Relaxed surfaces of AcCu2Zn9 (I41/amd)

Miller indices refer to the conventional cell with roughly a = 10.7 Å, c = 6.8 Å. A slab's termination, or an adsorbate's site, needn't be the most stable one. Unless it was free, the lattice is the bulk crystal's, which may come from another functional.

A (110) slab (8 Ac, 16 Cu and 72 Zn atoms), relaxed in r2SCAN:
96
Lattice="6.7654 0 0 0 14.928 0 0 0 30.728" pbc="T T F"
Ac 0.846 13.062 7.996
Zn 4.228 13.062 8.245
Zn 5.436 0.517 8.518
Zn 3.02 10.679 8.518
Zn 6.192 2.985 8.787
Zn 2.265 8.211 8.787
Zn 1.287 1.221 9.056
Zn 0.405 9.975 9.056
Zn 3.641 2.358 9.186
Zn 4.816 8.838 9.186
Cu 5.144 11.229 9.753
Cu 3.313 14.895 9.753
Cu 1.586 3.575 9.888
Cu 0.105 7.621 9.888
Zn 6.392 5.094 10.212
Zn 2.064 6.102 10.212
Zn 2.943 12.432 10.462
Zn 5.513 13.692 10.462
Zn 3.785 4.339 10.857
Zn 4.671 6.857 10.857
Zn 0.431 11.772 11.041
Zn 1.26 14.352 11.041
Zn 2.49 1.863 11.712
Ac 5.882 1.862 11.679
Ac 2.575 9.334 11.679
Zn 5.967 9.333 11.712
Zn 4.692 11.761 12.246
Zn 3.765 14.362 12.246
Zn 1.271 4.344 12.263
Zn 0.421 6.852 12.263
Zn 5.449 4.999 12.82
Zn 3.008 6.197 12.82
Zn 2.097 12.457 12.948
Zn 6.36 13.667 12.948
Cu 3.393 3.725 13.456
Cu 5.064 7.471 13.456
Cu 0.007 11.205 13.522
Cu 1.684 14.919 13.522
Zn 3.779 1.263 14.108
Zn 1.287 2.471 14.092
Zn 0.405 8.724 14.092
Zn 4.678 9.933 14.108
Zn 5.477 3.157 14.731
Zn 2.98 8.039 14.731
Zn 6.36 0.589 14.784
Zn 2.096 10.607 14.784
Ac 0.846 5.598 15.334
Zn 4.228 5.598 15.339
Zn 0.846 13.062 15.389
Ac 4.228 13.062 15.394
Zn 2.978 3.143 15.944
Zn 5.479 8.053 15.944
Zn 2.094 0.575 15.997
Zn 6.363 10.621 15.997
Zn 4.669 1.261 16.636
Zn 0.396 2.469 16.62
Zn 1.295 8.727 16.62
Zn 3.787 9.935 16.636
Cu 5.067 3.741 17.206
Cu 3.39 7.455 17.206
Cu 0.01 0.007 17.272
Cu 1.682 11.189 17.272
Zn 2.977 4.993 17.78
Zn 5.479 6.203 17.78
Zn 6.39 12.463 17.908
Zn 2.066 13.661 17.908
Zn 0.382 4.297 18.482
Zn 1.309 6.898 18.482
Zn 3.803 11.808 18.465
Zn 4.653 14.316 18.465
Ac 2.499 1.87 19.049
Zn 5.873 1.869 19.016
Zn 2.584 9.327 19.016
Ac 5.957 9.326 19.049
Zn 4.643 4.308 19.687
Zn 3.814 6.888 19.687
Zn 1.289 11.803 19.871
Zn 0.403 14.32 19.871
Zn 2.131 4.968 20.266
Zn 6.326 6.228 20.266
Zn 5.447 12.558 20.516
Zn 3.01 13.566 20.516
Cu 4.969 0.157 20.84
Cu 3.488 11.039 20.84
Cu 6.696 3.765 20.975
Cu 1.761 7.431 20.975
Zn 0.258 1.374 21.542
Zn 1.433 9.822 21.542
Zn 4.67 2.511 21.672
Zn 3.787 8.685 21.672
Zn 2.809 0.747 21.941
Zn 5.647 10.449 21.941
Zn 2.054 3.215 22.21
Zn 6.403 7.981 22.21
Zn 0.846 5.598 22.483
Ac 4.228 5.598 22.732

A (110) slab (4 Ac, 8 Cu and 36 Zn atoms), relaxed in r2SCAN with the first 20 atoms held:
48
Lattice="6.7654 0 0 3.3827 7.464 0 0 0 30.121" pbc="T T F"
Zn 8.055 4.32 12.239
Zn 7.167 6.876 12.239
Zn 5.476 4.991 12.91
Zn 2.981 6.205 12.91
Cu 1.691 0 13.498
Cu 3.383 3.732 13.498
Zn 3.784 1.259 14.086
Zn 1.29 2.473 14.086
Zn 6.364 0.588 14.757
Zn 5.476 3.144 14.757
Zn 4.228 5.598 15.364
Ac 7.611 5.598 15.364
Zn 2.093 0.588 15.971
Zn 2.981 3.144 15.971
Zn 4.672 1.259 16.642
Zn 7.167 2.473 16.642
Cu 0 0 17.23
Cu 5.074 3.732 17.23
Zn 2.981 4.991 17.818
Zn 5.476 6.205 17.818
Ac 4.228 5.598 8.006
Zn 7.611 5.598 8.244
Zn 5.494 0.6 8.503
Zn 6.346 3.132 8.503
Zn 1.333 1.299 9.047
Zn 3.741 2.433 9.047
Cu 3.361 0.043 9.753
Cu 1.713 3.689 9.753
Zn 6.336 4.977 10.423
Zn 8.886 6.219 10.423
Zn 3.788 4.301 11.01
Zn 4.668 6.895 11.01
Ac 5.92 1.866 11.619
Zn 2.537 1.866 11.657
Zn 7.176 4.342 18.447
Zn 8.046 6.854 18.447
Ac 2.537 1.866 19.026
Zn 5.92 1.866 18.989
Zn 4.65 4.347 19.792
Zn 3.807 6.849 19.792
Zn 8.853 5.08 20.437
Zn 6.369 6.116 20.437
Cu 5.02 0.071 20.84
Cu 6.819 3.661 20.84
Zn 7.059 1.273 21.54
Zn 4.781 2.459 21.54
Zn 2.894 0.656 21.915
Zn 2.18 3.076 21.915

A (101) slab (4 Ac, 8 Cu and 36 Zn atoms), relaxed in r2SCAN with the first 17 atoms held:
48
Lattice="8.1947 0 0 1.3963 8.0749 0 0 0 26.5619" pbc="T T F"
Cu 3.399 2.862 11.46
Cu 4.097 6.899 11.46
Cu 8.195 6.899 11.46
Zn 4.75 0.549 12.172
Zn 7.5 1.157 12.289
Zn 5.817 3.155 12.289
Zn 2 1.063 12.518
Zn 6.184 5.827 12.518
Zn 3.769 4.915 12.966
Zn 2.087 6.913 12.966
Ac 8.847 3.999 13.596
Zn 3.682 2.479 13.927
Zn 7.866 7.243 13.927
Cu 6.1 1.686 14.308
Zn 0.324 0.893 14.689
Zn 5.731 4.204 14.689
Ac 4.75 7.449 15.02
Ac 3.551 6.439 7.984
Zn 1.333 1.626 8.339
Zn 6.625 5.073 8.339
Cu 0.77 4.098 8.696
Zn 3.114 3.324 8.983
Zn 8.601 6.54 8.983
Ac 6.244 1.807 9.239
Zn 3.136 0.85 9.966
Zn 6.167 6.983 9.966
Zn 4.834 4.668 10.369
Zn 2.024 8.005 10.369
Zn 0.977 2.594 10.716
Zn 7.518 4.558 10.716
Zn 2.083 5.204 10.761
Zn 3.295 4.518 15.56
Zn 1.614 6.514 15.56
Zn 2.05 2.261 15.961
Zn 7.373 5.672 15.961
Zn 6.378 0.26 16.45
Zn 4.742 2.203 16.45
Zn 7.355 2.743 16.466
Cu 1.267 4.516 17.014
Cu 0.676 0.392 17.142
Cu 5.297 4.637 17.142
Zn 3.325 6.249 17.731
Zn 3.019 0.773 17.979
Zn 6.072 6.881 17.979
Zn 3.327 3.531 18.113
Zn 8.842 6.714 18.113
Zn 0.986 2.474 18.369
Zn 7.402 4.588 18.369

A (210) slab (10 Ac, 20 Cu and 90 Zn atoms), relaxed in r2SCAN:
120
Lattice="6.7654 0 0 0 23.6032 0 0 0 27.6016" pbc="T T F"
Cu 0.023 2.588 8.262
Zn 2.856 9.666 8.435
Zn 0.534 21.389 8.412
Zn 4.748 1.265 8.821
Ac 4.33 4.711 9.022
Zn 2.121 7.193 8.95
Zn 0.267 9.058 8.981
Zn 5.511 13.06 9.02
Zn 1.27 18.964 8.966
Zn 3.108 20.901 9.013
Zn 0.396 0.225 9.116
Ac 5.806 16.533 9.079
Zn 2.218 2.183 9.2
Zn 4.694 8.032 9.203
Zn 3.091 12.1 9.179
Zn 5.438 19.818 9.224
Zn 1.001 4.648 9.27
Cu 5.054 10.539 9.312
Zn 1.266 14.044 9.292
Cu 5.16 22.319 9.286
Zn 2.31 16.496 9.415
Zn 0.601 11.501 9.573
Zn 2.961 23.343 9.851
Cu 6.724 6.909 10.154
Cu 3.409 18.724 10.197
Zn 3.701 14.389 10.314
Zn 6.31 2.586 10.609
Zn 2.123 6.018 11.242
Zn 5.506 0.163 11.297
Zn 3.784 2.124 11.278
Zn 4.608 11.985 11.336
Zn 6.324 13.971 11.336
Zn 1.228 17.871 11.34
Ac 2.502 9.419 11.49
Zn 5.846 9.408 11.518
Ac 0.878 21.226 11.506
Zn 4.292 21.242 11.536
Zn 1.322 0.959 11.561
Cu 1.701 3.471 11.577
Zn 6.364 4.911 11.64
Zn 4.642 6.876 11.592
Zn 2.04 12.771 11.576
Cu 1.667 15.286 11.618
Zn 3.792 16.671 11.646
Zn 5.481 18.702 11.631
Zn 3.804 4.469 12.44
Cu 6.753 11.76 12.527
Zn 6.323 16.286 12.48
Cu 3.374 23.58 12.593
Zn 0.38 7.297 12.714
Zn 2.999 19.115 12.748
Zn 2.972 6.874 13.626
Zn 4.653 10.781 13.595
Zn 5.477 22.594 13.6
Zn 1.277 4.891 13.653
Zn 2.083 16.694 13.678
Zn 0.377 18.691 13.682
Zn 2.562 2.36 13.801
Ac 5.93 2.36 13.801
Cu 5.06 8.249 13.786
Zn 0.81 14.162 13.801
Ac 4.163 14.162 13.801
Cu 5.06 20.075 13.815
Zn 0.377 9.633 13.919
Zn 2.083 11.63 13.924
Zn 1.277 23.433 13.948
Zn 5.477 5.73 14.001
Zn 4.653 17.543 14.007
Zn 2.972 21.45 13.975
Zn 2.999 9.209 14.854
Zn 0.38 21.026 14.887
Cu 3.374 4.744 15.008
Zn 6.323 12.038 15.122
Cu 6.753 16.564 15.074
Zn 3.804 0.251 15.162
Cu 1.701 1.25 16.025
Zn 1.322 3.761 16.041
Zn 5.481 9.622 15.97
Zn 3.792 11.653 15.955
Cu 1.667 13.038 15.984
Zn 2.04 15.553 16.026
Zn 4.642 21.448 16.009
Zn 6.364 23.413 15.961
Ac 0.878 7.098 16.096
Zn 4.292 7.082 16.065
Ac 2.502 18.905 16.111
Zn 5.846 18.916 16.083
Zn 3.784 2.597 16.324
Zn 5.506 4.558 16.305
Zn 1.228 10.453 16.262
Zn 6.324 14.353 16.265
Zn 4.608 16.339 16.266
Zn 2.123 22.306 16.359
Zn 6.31 2.135 16.992
Zn 3.701 13.935 17.288
Cu 3.409 9.599 17.404
Cu 6.724 21.415 17.448
Zn 2.961 4.981 17.751
Zn 0.601 16.823 18.029
Zn 2.31 11.828 18.186
Zn 1.001 0.072 18.331
Cu 5.16 6.005 18.316
Zn 1.266 14.28 18.309
Cu 5.054 17.785 18.289
Zn 2.218 2.537 18.402
Zn 5.438 8.506 18.377
Zn 3.091 16.224 18.422
Zn 4.694 20.292 18.398
Zn 0.396 4.495 18.485
Ac 5.806 11.791 18.522
Ac 4.33 0.009 18.58
Zn 3.108 7.423 18.589
Zn 1.27 9.36 18.636
Zn 5.511 15.264 18.582
Zn 0.267 19.266 18.621
Zn 2.121 21.13 18.651
Zn 4.748 3.455 18.78
Zn 0.534 6.935 19.189
Zn 2.856 18.657 19.167
Cu 0.023 2.132 19.34

A (100) slab (4 Ac, 8 Cu and 36 Zn atoms), relaxed in r2SCAN with the first 20 atoms held:
48
Lattice="6.7654 0 0 0 10.5557 0 0 0 25.0498" pbc="T T F"
Cu 1.691 2.639 10.539
Cu 5.074 7.917 10.539
Zn 6.364 1.333 11.014
Zn 6.364 3.945 11.014
Zn 0.402 6.611 11.014
Zn 0.402 9.223 11.014
Zn 2.093 0.475 11.872
Zn 2.093 4.803 11.872
Zn 4.672 5.753 11.872
Zn 4.672 10.081 11.872
Cu 0 0 13.178
Zn 0.846 2.639 13.178
Ac 4.228 2.639 13.178
Cu 0 5.278 13.178
Ac 2.537 7.917 13.178
Zn 5.92 7.917 13.178
Zn 2.093 0.475 14.484
Zn 2.093 4.803 14.484
Zn 4.672 5.753 14.484
Zn 4.672 10.081 14.484
Ac 5.908 2.639 7.938
Ac 0.858 7.917 7.938
Cu 3.383 0 8.037
Cu 3.383 5.278 8.037
Zn 2.577 2.639 8.154
Zn 4.189 7.917 8.154
Zn 1.236 0.467 9.11
Zn 1.236 4.811 9.11
Zn 5.529 5.745 9.11
Zn 5.529 10.089 9.11
Zn 3.835 1.328 10.112
Zn 3.835 3.95 10.112
Zn 2.93 6.606 10.112
Zn 2.93 9.228 10.112
Zn 6.317 1.387 15.399
Zn 6.317 3.891 15.399
Zn 0.448 6.665 15.399
Zn 0.448 9.169 15.399
Cu 1.728 2.639 15.733
Cu 5.038 7.917 15.733
Zn 3.738 1.329 16.4
Zn 3.738 3.949 16.4
Zn 3.028 6.607 16.4
Zn 3.028 9.227 16.4
Zn 1.305 0.466 17.007
Zn 1.305 4.812 17.007
Zn 5.461 5.744 17.007
Zn 5.461 10.09 17.007

A (001) slab (8 Ac, 16 Cu and 72 Zn atoms), relaxed in r2SCAN with the first 36 atoms held:
96
Lattice="10.5557 0 0 0 10.5557 0 0 0 28.8869" pbc="T T F"
Zn 1.306 0.475 12.086
Zn 9.25 0.475 12.086
Zn 1.306 4.803 12.086
Zn 9.25 4.803 12.086
Zn 5.278 2.639 12.53
Ac 0 7.917 12.53
Zn 3.114 6.611 12.974
Zn 7.442 6.611 12.974
Zn 3.114 9.223 12.974
Zn 7.442 9.223 12.974
Cu 5.278 0 13.376
Cu 5.278 5.278 13.376
Zn 3.114 1.333 13.778
Zn 7.442 1.333 13.778
Zn 3.114 3.945 13.778
Zn 7.442 3.945 13.778
Ac 0 2.639 14.221
Zn 5.278 7.917 14.221
Zn 1.306 5.753 14.665
Zn 9.25 5.753 14.665
Zn 1.306 10.081 14.665
Zn 9.25 10.081 14.665
Cu 2.639 7.917 15.067
Cu 7.917 7.917 15.067
Zn 3.972 5.753 15.469
Zn 6.584 5.753 15.469
Zn 3.972 10.081 15.469
Zn 6.584 10.081 15.469
Ac 5.278 2.639 15.913
Zn 0 7.917 15.913
Zn 2.164 1.333 16.357
Zn 8.391 1.333 16.357
Zn 2.164 3.945 16.357
Zn 8.391 3.945 16.357
Cu 0 0 16.759
Cu 0 5.278 16.759
Zn 1.408 5.906 8.092
Zn 9.148 5.906 8.092
Zn 1.408 9.927 8.092
Zn 9.148 9.927 8.092
Cu 2.771 7.917 8.456
Cu 7.785 7.917 8.456
Zn 3.988 5.659 8.6
Zn 6.568 5.659 8.6
Zn 3.988 10.174 8.6
Zn 6.568 10.174 8.6
Ac 5.278 2.639 8.993
Zn 0 7.917 9.02
Zn 2.152 1.36 9.521
Zn 8.404 1.36 9.521
Zn 2.152 3.918 9.521
Zn 8.404 3.918 9.521
Cu 0 5.293 10.03
Cu 0 10.541 10.03
Zn 2.236 6.604 10.5
Zn 8.319 6.604 10.5
Zn 2.236 9.23 10.5
Zn 8.319 9.23 10.5
Zn 0 2.639 10.723
Ac 5.278 7.917 10.692
Zn 3.989 0.545 11.281
Zn 6.567 0.545 11.281
Zn 3.989 4.733 11.281
Zn 6.567 4.733 11.281
Cu 2.572 2.639 11.679
Cu 7.984 2.639 11.679
Zn 2.127 6.625 17.183
Zn 8.428 6.625 17.183
Zn 2.127 9.209 17.183
Zn 8.428 9.209 17.183
Zn 0 2.639 17.627
Ac 5.278 7.917 17.607
Zn 3.955 0.463 18.01
Zn 6.601 0.463 18.01
Zn 3.955 4.815 18.01
Zn 6.601 4.815 18.01
Cu 2.545 2.639 18.417
Cu 8.01 2.639 18.417
Zn 1.297 0.417 18.925
Zn 9.259 0.417 18.925
Zn 1.297 4.861 18.925
Zn 9.259 4.861 18.925
Zn 5.278 2.639 19.449
Ac 0 7.917 19.412
Zn 3.052 6.606 19.911
Zn 7.504 6.606 19.911
Zn 3.052 9.227 19.911
Zn 7.504 9.227 19.911
Cu 5.278 5.398 20.045
Cu 5.278 10.435 20.045
Zn 3.209 1.285 20.437
Zn 7.347 1.285 20.437
Zn 3.209 3.993 20.437
Zn 7.347 3.993 20.437
Zn 5.278 7.917 20.676
Ac 0 2.639 20.903

A (211) slab (6 Ac, 12 Cu and 54 Zn atoms), relaxed in r2SCAN with the first 28 atoms held:
72
Lattice="8.1947 0 0 4.0057 11.8805 0 0 0 27.8886" pbc="T T F"
Zn 11.179 9.343 11.771
Zn 6.882 1.856 12.033
Zn 2.332 5.059 12.246
Zn 6.753 11.854 12.156
Zn 6.801 7.398 12.574
Cu 5.402 9.483 12.64
Zn 9.502 11.377 12.551
Zn 9.496 7.59 12.729
Zn 4.003 11.569 12.706
Zn 4.467 2.027 13.034
Zn 4.052 7.113 13.124
Zn 8.111 5.231 13.247
Zn 7.82 9.624 13.509
Ac 1.351 2.371 14.092
Zn 6.429 3.477 14.205
Zn 4.014 4.492 14.162
Zn 6.516 0.879 14.53
Cu 4.097 0 14.576
Cu 2.003 5.94 14.576
Cu 6.1 5.94 14.576
Zn 5.685 11.002 14.621
Zn 5.771 8.403 14.946
Zn 8.187 7.388 14.99
Ac 10.85 9.51 15.06
Zn 4.38 2.257 15.643
Zn 4.089 6.65 15.904
Zn 8.149 4.768 16.027
Zn 7.734 9.853 16.117
Zn 5.79 4.464 8.144
Zn 9.66 6.956 8.598
Zn 4.194 6.599 8.706
Zn 1.35 2.606 8.794
Zn 4.116 2.692 8.898
Cu 8.177 4.645 8.876
Zn 6.833 6.729 8.877
Zn 3.145 9.019 9.188
Zn 6.885 2.304 9.367
Zn 2.509 4.761 9.439
Zn 2.736 0.581 9.529
Ac 8.204 9.505 10.135
Zn 10.86 11.558 10.185
Zn 5.058 10.619 10.304
Zn 5.24 8.07 10.548
Cu 4.876 1.089 10.641
Cu 0.671 1.166 10.762
Zn 8.509 6.218 10.818
Cu 2.833 7.026 10.821
Zn 2.818 2.659 11.204
Zn 8.589 3.625 11.167
Ac 5.452 4.723 11.199
Zn 8.216 0.311 16.388
Zn 2.722 4.297 16.392
Cu 6.818 2.396 16.492
Zn 2.702 0.517 16.61
Zn 5.397 4.495 16.636
Zn 5.4 0.095 16.855
Zn 9.796 6.826 16.993
Zn 5.308 9.993 17.149
Zn 1.044 2.518 17.209
Ac 6.707 7.191 18.048
Zn 3.558 8.245 18.069
Zn 9.347 9.203 18.073
Cu 11.402 10.675 18.193
Cu 9.42 4.738 18.35
Zn 3.628 5.75 18.355
Cu 7.352 10.746 18.403
Zn 7.021 3.903 18.515
Zn 1.299 0.232 18.844
Zn 7.031 1.201 18.811
Ac 3.955 2.493 18.941
Zn 9.382 11.301 19.474
Zn 8.828 2.666 19.703

A (310) slab (8 Ac, 16 Cu and 72 Zn atoms), relaxed in r2SCAN with the first 38 atoms held:
96
Lattice="6.7654 0 0 3.3827 16.69 0 0 0 29.2096" pbc="T T F"
Zn 3.784 1.949 12.139
Cu 1.691 3.338 12.101
Cu 6.765 11.683 12.101
Zn 8.859 16.653 12.381
Zn 1.29 0.863 12.682
Zn 7.167 7.256 12.907
Ac 4.228 14.186 12.936
Zn 7.611 14.186 12.936
Zn 3.784 4.427 12.965
Zn 4.672 10.82 13.19
Zn 8.859 11.72 13.49
Zn 7.167 9.734 13.733
Cu 3.383 0 13.77
Zn 2.981 6.956 13.808
Cu 5.074 8.345 13.77
Zn 1.29 4.97 14.05
Zn 5.476 5.87 14.351
Zn 2.537 2.503 14.605
Ac 5.92 2.503 14.605
Zn 2.981 9.434 14.634
Zn 6.364 12.263 14.576
Zn 8.859 15.827 14.859
Zn 1.29 0.037 15.159
Cu 3.383 5.007 15.439
Cu 8.457 13.352 15.439
Zn 6.364 14.741 15.402
Zn 3.784 11.963 15.477
Zn 5.476 9.977 15.719
Zn 8.055 10.877 16.02
Zn 3.784 0.58 16.245
Zn 4.228 7.51 16.274
Ac 7.611 7.51 16.274
Zn 3.784 14.441 16.303
Zn 1.29 4.144 16.528
Zn 5.476 5.044 16.828
Cu 1.691 1.669 17.108
Zn 3.784 3.058 17.071
Cu 3.383 10.014 17.108
Ac 5.891 15.89 8.031
Zn 2.845 8.971 8.249
Zn 5.511 12.443 8.344
Zn 9.209 15.943 8.339
Zn 8.059 13.433 8.496
Zn 3.062 11.481 8.681
Cu 6.771 1.617 8.907
Zn 7.028 8.474 8.887
Cu 5.028 9.966 9.001
Zn 2.091 6.614 9.095
Zn 4.689 7.476 9.251
Zn 7.299 10.995 9.322
Zn 3.727 13.902 9.445
Ac 4.291 4.182 9.545
Zn 0.915 4.088 9.739
Zn 4.598 0.906 9.82
Zn 2.138 1.762 10.061
Cu 6.713 6.472 10.337
Zn 6.352 13.654 10.514
Zn 3.859 16.375 10.477
Cu 8.463 14.993 10.579
Zn 4.653 11.678 10.797
Zn 8.838 12.508 10.978
Zn 6.33 2.262 11.272
Ac 2.501 9.175 11.322
Zn 5.855 9.171 11.349
Zn 6.373 16.142 11.295
Zn 2.102 5.808 11.543
Zn 4.66 6.688 11.797
Zn 6.334 4.712 12.102
Zn 6.35 0.266 17.111
Zn 8.047 15.005 17.42
Zn 5.508 15.884 17.666
Zn 6.309 2.728 17.798
Ac 5.909 12.508 17.899
Zn 9.27 12.536 17.862
Zn 2.972 5.546 18.029
Zn 5.468 9.214 18.163
Zn 8.033 10.005 18.396
Cu 5.13 6.702 18.681
Zn 2.94 7.967 18.754
Cu 3.351 15.173 18.847
Zn 7.189 5.29 18.952
Zn 2.192 3.313 19.127
Zn 4.738 4.243 19.395
Zn 0.975 0.812 19.476
Ac 4.312 0.84 19.662
Zn 7.113 7.778 19.734
Zn 3.877 10.736 19.753
Zn 8.078 14.252 19.97
Cu 6.779 3.014 20.132
Zn 5.502 15.087 20.123
Cu 8.397 11.775 20.198
Zn 3.66 13.229 20.348
Zn 4.666 8.4 20.548
Zn 6.451 10.229 20.539
Zn 2.1 9.31 20.82
Zn 6.225 12.747 20.98

A (321) slab (8 Ac, 16 Cu and 72 Zn atoms), relaxed in r2SCAN with the first 38 atoms held:
96
Lattice="8.1947 0 0 1.2131 17.1182 0 0 0 26.5808" pbc="T T F"
Zn 1.21 16.392 11.313
Ac 2.655 9.373 11.385
Zn 5.771 8.269 11.524
Zn 4.014 4.282 11.645
Cu 2.003 5.786 11.72
Cu 6.1 5.786 11.72
Cu 2.609 14.345 11.72
Zn 8.187 7.291 11.796
Zn 6.429 3.303 11.916
Ac 1.351 2.2 12.056
Zn 4.009 12.299 12.128
Zn 6.704 12.521 12.236
Zn 7.734 9.947 12.337
Zn 5.028 14.678 12.535
Zn 1.259 12.145 12.728
Zn 6.516 0.846 12.82
Zn 4.089 6.778 12.854
Cu 4.097 0 13.064
Zn 5.318 10.34 13.274
Zn 2.892 16.273 13.307
Zn 8.149 4.973 13.4
Zn 4.38 2.44 13.593
Zn 1.674 7.171 13.791
Zn 2.704 4.597 13.892
Zn 5.399 4.819 14
Ac 8.057 14.918 14.071
Zn 2.979 13.815 14.211
Zn 1.221 9.828 14.331
Cu 6.798 2.773 14.407
Cu 3.308 11.332 14.407
Cu 7.405 11.332 14.407
Zn 5.394 12.836 14.483
Zn 3.636 8.849 14.603
Ac 6.753 7.745 14.743
Zn 8.198 0.726 14.815
Zn 2.698 0.948 14.922
Zn 4.941 15.492 15.024
Zn 1.022 3.106 15.222
Zn 3.944 16.598 8.17
Zn 6.822 10.977 8.345
Zn 2.988 8.475 8.444
Zn 8.509 13.133 8.463
Zn 1.359 10.638 8.554
Ac 5.499 3.748 8.715
Zn 4.039 10.836 8.666
Zn 8.031 15.897 8.923
Zn 2.84 1.863 9.015
Zn 0.458 2.772 9.032
Cu 4.786 0.236 9.099
Cu 5.361 8.786 9.105
Zn 2.196 14.946 9.143
Cu 0.749 0.341 9.217
Ac 5.383 13.822 9.285
Zn 6.709 6.773 9.431
Zn 1.295 6.915 9.541
Zn 2.392 4.433 9.589
Zn 7.863 9.023 9.704
Zn 4.071 6.531 9.937
Zn 2.425 12.507 9.993
Zn 6.851 1.216 10.138
Zn 8.119 4.865 10.431
Cu 8.211 11.533 10.497
Zn 5.702 10.738 10.695
Zn 8.405 14.006 10.923
Zn 3.993 16.556 10.878
Zn 4.475 1.68 11.089
Zn 6.716 16.132 11.206
Zn 5.437 0.581 15.252
Zn 3.714 6.355 15.436
Zn 1.299 12.305 15.47
Cu 1.191 5.572 15.626
Zn 5.351 10.605 15.925
Zn 2.568 15.882 16.016
Zn 6.993 4.608 16.141
Zn 1.553 8.037 16.34
Zn 7.048 12.828 16.483
Zn 8.133 10.049 16.601
Ac 4.031 3.293 16.814
Zn 2.59 10.367 16.776
Cu 8.686 16.794 16.927
Zn 7.222 2.188 16.987
Cu 4.643 16.918 17.038
Cu 3.966 8.221 17.069
Zn 6.61 15.337 17.06
Zn 1.381 1.219 17.206
Zn 9.02 14.388 17.289
Zn 5.407 6.276 17.447
Ac 3.958 13.347 17.521
Zn 8.034 6.51 17.567
Zn 0.904 3.988 17.67
Zn 2.535 6.099 17.791
Zn 6.397 8.611 17.902
Zn 5.486 0.557 17.982
Zn 9.02 11.983 18.024
Cu 6.595 11.11 18.148
Zn 4.438 10.145 18.477

A (312) slab (10 Ac, 20 Cu and 90 Zn atoms), relaxed in r2SCAN with the first 40 atoms held:
120
Lattice="8.1947 0 0 2.6094 19.3579 0 0 0 27.6798" pbc="T T F"
Zn 2.693 13.967 11.72
Zn 6.429 3.481 11.796
Zn 9.502 11.552 11.755
Zn 4.003 11.709 11.945
Zn 4.014 4.484 11.957
Zn 7.82 9.643 12.343
Zn 6.337 17.063 12.569
Cu 2.003 5.82 12.652
Cu 6.1 5.82 12.652
Zn 8.473 13.935 12.735
Zn 4.38 1.998 12.961
Zn 8.187 7.156 13.347
Zn 2.612 19.289 13.358
Zn 2.698 0.088 13.549
Zn 5.771 8.159 13.508
Zn 3.922 17.031 13.584
Zn 5.685 10.77 13.709
Cu 6.798 1.962 13.84
Zn 8.149 4.381 13.84
Ac 2.655 9.221 13.84
Cu 8.103 11.64 13.84
Ac 5.356 14.06 13.84
Zn 8.057 18.9 13.84
Zn 2.327 12.511 13.971
Zn 2.704 3.835 14.131
Zn 4.089 6.25 14.095
Zn 2.24 15.122 14.172
Zn 5.399 3.992 14.321
Zn 8.019 16.125 14.333
Zn 1.022 1.925 14.719
Zn 7.734 9.346 14.945
Cu 6.009 17.461 15.028
Cu 10.106 17.461 15.028
Zn 1.674 6.218 15.111
Zn 8.386 13.638 15.337
Zn 4.009 11.572 15.734
Zn 3.998 18.797 15.723
Zn 7.168 0.442 15.884
Zn 6.704 11.729 15.925
Zn 5.318 9.314 15.96
Cu 4.64 1.858 8.196
Zn 3.417 9.97 8.271
Zn 9.845 17.244 8.406
Zn 2.67 3.164 8.667
Zn 5.404 15.338 8.73
Zn 8.133 15.418 8.811
Zn 8.518 4.185 8.903
Ac 5.449 5.238 9.004
Zn 8.526 6.718 9.038
Ac 8.268 10.065 9.045
Zn 6.805 13.179 9.003
Zn 2.831 0.289 9.177
Zn 6.933 2.233 9.204
Cu 2.789 7.694 9.218
Zn 5.193 8.54 9.199
Zn 2.754 14.937 9.204
Cu 4.017 17.331 9.162
Zn 8.259 19.238 9.236
Zn 0.077 0.049 9.448
Zn 5.226 11.25 9.452
Zn 2.728 12.205 9.513
Zn 6.55 17.372 9.741
Zn 2.345 5.398 10.118
Cu 8.93 13.509 10.19
Cu 4.725 13.541 10.37
Zn 4.523 2.332 10.488
Zn 2.957 9.705 10.737
Zn 6.804 7.634 10.921
Zn 6.846 14.908 11.059
Zn 1.281 7.802 11.202
Zn 4.424 15.874 11.22
Zn 8.111 5.372 11.302
Zn 4.338 18.482 11.35
Ac 1.341 2.385 11.468
Zn 4.075 7.208 11.452
Cu 5.377 9.656 11.488
Zn 6.845 12.064 11.487
Ac 9.485 16.927 11.474
Cu 6.811 19.316 11.464
Zn 6.566 0.875 11.572
Zn 7.065 3.075 16.057
Ac 4.026 1.542 16.201
Cu 1.283 3.947 16.224
Ac 6.74 6.372 16.202
Zn 9.359 11.217 16.192
Cu 2.627 13.614 16.186
Zn 3.919 16.046 16.228
Zn 3.735 4.833 16.299
Zn 3.589 7.414 16.448
Zn 8.073 17.905 16.408
Zn 6.72 15.464 16.474
Zn 1.179 8.361 16.621
Zn 9.378 15.624 16.751
Zn 5.048 13.564 16.94
Cu 3.288 9.742 17.297
Zn 0.803 1.675 17.394
Cu 7.291 9.765 17.483
Zn 5.605 17.784 17.542
Zn 1.524 5.895 17.974
Zn 5.454 3.957 18.177
Zn 5.296 11.062 18.17
Zn 2.786 12.017 18.228
Zn 6.684 1.655 18.374
Zn 2.665 3.638 18.447
Zn 8.045 3.987 18.354
Cu 4.072 5.991 18.505
Zn 5.281 8.35 18.482
Zn 2.815 14.689 18.473
Cu 5.213 15.529 18.489
Ac 7.933 13.2 18.64
Ac 2.472 17.956 18.615
Zn 9.411 10.093 18.675
Zn 7.622 16.522 18.669
Zn 2.493 0.601 18.831
Zn 8.126 7.868 18.877
Zn 7.612 19.011 18.871
Zn 2.646 7.952 18.952
Cu 4.4 2.018 19.179
Zn 6.463 6.031 19.263
Zn 4.607 13.271 19.419
